Relaxed surfaces of MoPt (Pmma)

Miller indices refer to the conventional cell with roughly a = 4.5 Å, b = 2.7 Å, c = 5.0 Å. A slab's termination, or an adsorbate's site, needn't be the most stable one. Unless it was free, the lattice is the bulk crystal's, which may come from another functional.

A (100) slab (4 Mo and 4 Pt atoms), relaxed in RPBE:
8
Lattice="2.7625 0 0 0 4.9944 0 0 0 21.3618" pbc="T T F"
Pt 1.381 3.387 7.292
Mo 0 0.791 7.374
Mo 0 4.174 9.472
Pt 1.381 1.667 9.568
Pt 1.381 3.328 11.794
Mo 0 0.82 11.889
Mo 0 4.204 13.988
Pt 1.381 1.607 14.069

A (100) slab with CO added as an adsorbate (1 C, 8 Mo, 1 O and 8 Pt atoms), relaxed in RPBE with the first 8 atoms held:
18
Lattice="-5.525 0 0 -2.7625 -4.9944 0 0 0 21.3618" pbc="T T F"
Pt -4.144 -1.607 6.042
Pt -1.381 -1.607 6.042
Mo -5.525 -4.204 6.124
Mo -2.763 -4.204 6.124
Mo -5.525 -0.82 8.222
Mo -2.763 -0.82 8.222
Pt -6.906 -3.328 8.318
Pt -4.144 -3.328 8.318
Pt -4.13 -1.633 10.535
Pt -1.393 -1.633 10.535
Mo -5.527 -4.14 10.649
Mo -2.761 -4.146 10.638
Mo -2.764 -0.743 12.743
Pt -6.906 -3.316 12.794
Pt -4.147 -3.318 12.792
Mo -5.525 -0.815 12.827
C -5.52 -0.668 14.861
O -5.516 -0.607 16.02
